Relaxed structures: P63/mmc C(0001) on C2/m TaAs2(20-1)

22 cells of C(0001) on 5 of TaAs2(20-1), with [01-10] along [132]; the film is strained by +2.0% and −1.1% in the plane and +0.2% along its normal. The learned potential PET-MAD placed the film on the substrate, for up to three pairs of terminations. DFT then relaxed up to 6 Å on each side of the interface, with the rest of the substrate held and the rest of the film rigid, and the same atoms of each slab alone.

The interface (As60C176Ta30), relaxed in r2SCAN+rVV10:
266
Lattice="-5.1092 -6.8015 0 11.9214 -6.8015 0 0 0 40.32" pbc="T T F"
As -3.405 -7.466 7.292
As 0.001 -7.466 7.292
As 3.407 -7.466 7.292
As 6.813 -7.466 7.292
As 10.219 -7.466 7.292
As 3.407 -11.226 7.496
As 6.813 -11.226 7.496
As -1.702 -4.424 7.496
As 1.704 -4.424 7.496
As 5.11 -4.424 7.496
Ta 1.7 -9.343 8.178
Ta 5.106 -9.343 8.178
Ta 8.513 -9.343 8.178
Ta -0.003 -2.541 8.178
Ta 3.403 -2.541 8.178
Ta 6.812 -13.333 9.21
Ta -1.703 -6.531 9.21
Ta 1.703 -6.531 9.21
Ta 5.109 -6.531 9.21
Ta 8.515 -6.531 9.21
As 5.107 -11.394 9.814
As -3.408 -4.592 9.814
As -0.002 -4.592 9.814
As 3.404 -4.592 9.814
As 6.81 -4.592 9.814
As 0.001 -8.493 10.075
As 3.407 -8.493 10.075
As 6.813 -8.493 10.075
As 10.219 -8.493 10.075
As 1.704 -1.692 10.075
As 6.812 -13.6 11.937
As -1.703 -6.798 11.937
As 1.703 -6.798 11.937
As 5.109 -6.798 11.937
As 8.515 -6.798 11.937
As 5.109 -10.709 12.157
As 8.515 -10.709 12.157
As 0 -3.907 12.157
As 3.406 -3.907 12.157
As 6.812 -3.907 12.157
Ta 0 -8.758 12.757
Ta 3.406 -8.758 12.757
Ta 6.812 -8.758 12.757
Ta 10.218 -8.758 12.757
Ta 1.703 -1.956 12.757
Ta -3.406 -5.959 13.859
Ta 0 -5.959 13.859
Ta 3.406 -5.959 13.859
Ta 6.812 -5.959 13.859
Ta 10.218 -5.959 13.859
As 3.406 -10.809 14.459
As 6.812 -10.809 14.459
As -1.703 -4.008 14.459
As 1.703 -4.008 14.459
As 5.109 -4.008 14.459
As -1.703 -7.913 14.688
As 1.703 -7.912 14.687
As 5.109 -7.912 14.687
As 8.515 -7.912 14.688
As -0.001 -1.111 14.687
As -3.407 -6.249 16.566
As 0 -6.25 16.565
As 3.405 -6.249 16.567
As 6.812 -6.25 16.565
As 10.218 -6.249 16.566
As 3.383 -10.146 16.855
As 6.79 -10.148 16.862
As -1.724 -3.345 16.854
As 1.679 -3.345 16.859
As 5.088 -3.346 16.859
Ta -1.703 -8.191 17.398
Ta 1.701 -8.19 17.398
Ta 5.108 -8.191 17.397
Ta 8.514 -8.191 17.399
Ta -0.003 -1.389 17.396
Ta 6.807 -12.215 18.47
Ta -1.706 -5.41 18.459
Ta 1.696 -5.411 18.467
Ta 5.107 -5.413 18.465
Ta 8.509 -5.409 18.461
As 1.721 -10.315 19.165
As 5.125 -10.315 19.165
As 8.535 -10.316 19.16
As 0.015 -3.513 19.167
As 3.424 -3.514 19.161
As -3.409 -7.298 19.305
As -0.005 -7.301 19.31
As 3.402 -7.299 19.305
As 6.808 -7.299 19.309
As 10.214 -7.301 19.308
C 6.426 -12.994 22.696
C 7.273 -11.857 22.695
C 4.492 -11.451 22.702
C 3.094 -11.237 22.7
C 6.735 -10.521 22.7
C 5.337 -10.312 22.703
C 2.557 -9.901 22.703
C 1.158 -9.694 22.705
C 8.983 -9.594 22.704
C 7.585 -9.387 22.708
C 4.804 -8.975 22.706
C 3.405 -8.767 22.711
C 9.831 -8.46 22.709
C 0.621 -8.359 22.709
C -0.777 -8.149 22.712
C 7.047 -8.052 22.711
C 5.65 -7.837 22.705
C 2.865 -7.432 22.714
C 1.467 -7.22 22.709
C 9.291 -7.124 22.71
C 7.893 -6.912 22.714
C -1.316 -6.813 22.708
C -2.714 -6.599 22.716
C 5.113 -6.501 22.701
C 3.715 -6.296 22.715
C 10.136 -5.986 22.707
C 0.932 -5.883 22.696
C -0.467 -5.677 22.702
C 7.358 -5.575 22.701
C 5.96 -5.363 22.696
C -3.25 -5.264 22.7
C 3.18 -4.96 22.703
C 1.782 -4.748 22.697
C -1.002 -4.34 22.701
C -2.4 -4.128 22.703
C 5.42 -4.028 22.701
C 4.022 -3.819 22.703
C 1.241 -3.413 22.699
C -0.157 -3.201 22.707
C 3.485 -2.483 22.705
C 2.086 -2.275 22.708
C -0.692 -1.864 22.703
C 1.551 -0.939 22.712
C 0.154 -0.726 22.708
C 7.341 -11.731 26.064
C 5.943 -11.523 26.065
C 3.16 -11.115 26.069
C 8.188 -10.594 26.07
C 5.407 -10.188 26.065
C 4.009 -9.978 26.065
C 1.224 -9.569 26.068
C -0.173 -9.358 26.07
C 7.652 -9.257 26.072
C 6.253 -9.05 26.071
C 3.471 -8.642 26.068
C 2.072 -8.432 26.068
C 9.898 -8.33 26.064
C 8.5 -8.121 26.064
C -0.709 -8.023 26.069
C -2.107 -7.811 26.068
C 5.715 -7.713 26.07
C 4.317 -7.503 26.071
C 10.745 -7.193 26.07
C 1.535 -7.096 26.068
C 0.137 -6.885 26.066
C 7.96 -6.786 26.068
C 6.562 -6.576 26.067
C -2.645 -6.476 26.066
C -4.042 -6.265 26.066
C 3.779 -6.167 26.068
C 2.381 -5.958 26.068
C 10.205 -5.858 26.07
C 8.808 -5.649 26.073
C -0.399 -5.548 26.067
C -1.797 -5.339 26.068
C 6.024 -5.24 26.066
C 4.627 -5.03 26.067
C 1.847 -4.622 26.065
C 0.449 -4.412 26.067
C 6.872 -4.103 26.068
C -2.335 -4.004 26.069
C 4.089 -3.694 26.068
C 2.691 -3.484 26.066
C -0.091 -3.077 26.067
C -1.489 -2.865 26.066
C 2.155 -2.147 26.068
C 0.756 -1.939 26.069
C 0.222 -0.602 26.071
C 6.422 -13.008 29.41
C 7.271 -11.87 29.41
C 4.487 -11.462 29.41
C 3.091 -11.252 29.41
C 6.732 -10.534 29.41
C 5.336 -10.324 29.41
C 2.552 -9.916 29.41
C 1.156 -9.706 29.41
C 8.977 -9.607 29.41
C 7.581 -9.397 29.41
C 4.797 -8.989 29.41
C 3.4 -8.778 29.41
C 9.826 -8.469 29.41
C 0.617 -8.37 29.41
C -0.78 -8.16 29.41
C 7.042 -8.061 29.41
C 5.645 -7.851 29.41
C 2.862 -7.443 29.41
C 1.465 -7.233 29.41
C 9.287 -7.134 29.41
C 7.89 -6.923 29.41
C -1.319 -6.824 29.41
C -2.715 -6.614 29.41
C 5.106 -6.515 29.41
C 3.71 -6.305 29.41
C 10.135 -5.996 29.41
C 0.926 -5.897 29.41
C -0.47 -5.687 29.41
C 7.351 -5.588 29.41
C 5.955 -5.378 29.41
C -3.254 -5.279 29.41
C 3.171 -4.969 29.41
C 1.775 -4.759 29.41
C -1.009 -4.351 29.41
C -2.405 -4.141 29.41
C 5.416 -4.042 29.41
C 4.02 -3.832 29.41
C 1.236 -3.424 29.41
C -0.16 -3.214 29.41
C 3.481 -2.496 29.41
C 2.084 -2.286 29.41
C -0.699 -1.878 29.41
C 1.546 -0.95 29.41
C 0.149 -0.74 29.41
C 7.27 -11.832 32.918
C 5.874 -11.622 32.918
C 3.09 -11.214 32.918
C 8.119 -10.694 32.918
C 5.335 -10.286 32.918
C 3.939 -10.076 32.918
C 1.155 -9.668 32.918
C -0.242 -9.458 32.918
C 7.58 -9.359 32.918
C 6.184 -9.149 32.918
C 3.4 -8.741 32.918
C 2.003 -8.53 32.918
C 9.825 -8.431 32.918
C 8.429 -8.221 32.918
C -0.78 -8.122 32.918
C -2.177 -7.912 32.918
C 5.645 -7.813 32.918
C 4.248 -7.603 32.918
C 10.674 -7.294 32.918
C 1.465 -7.195 32.918
C 0.068 -6.984 32.918
C 7.89 -6.886 32.918
C 6.493 -6.675 32.918
C -2.716 -6.576 32.918
C -4.112 -6.366 32.918
C 3.71 -6.267 32.918
C 2.313 -6.057 32.918
C 10.135 -5.958 32.918
C 8.738 -5.748 32.918
C -0.471 -5.649 32.918
C -1.867 -5.439 32.918
C 5.954 -5.34 32.918
C 4.558 -5.13 32.918
C 1.774 -4.721 32.918
C 0.378 -4.511 32.918
C 6.803 -4.202 32.918
C -2.406 -4.103 32.918
C 4.019 -3.794 32.918
C 2.623 -3.584 32.918
C -0.161 -3.176 32.918
C -1.557 -2.966 32.918
C 2.084 -2.248 32.918
C 0.688 -2.038 32.918
C 0.149 -0.702 32.918
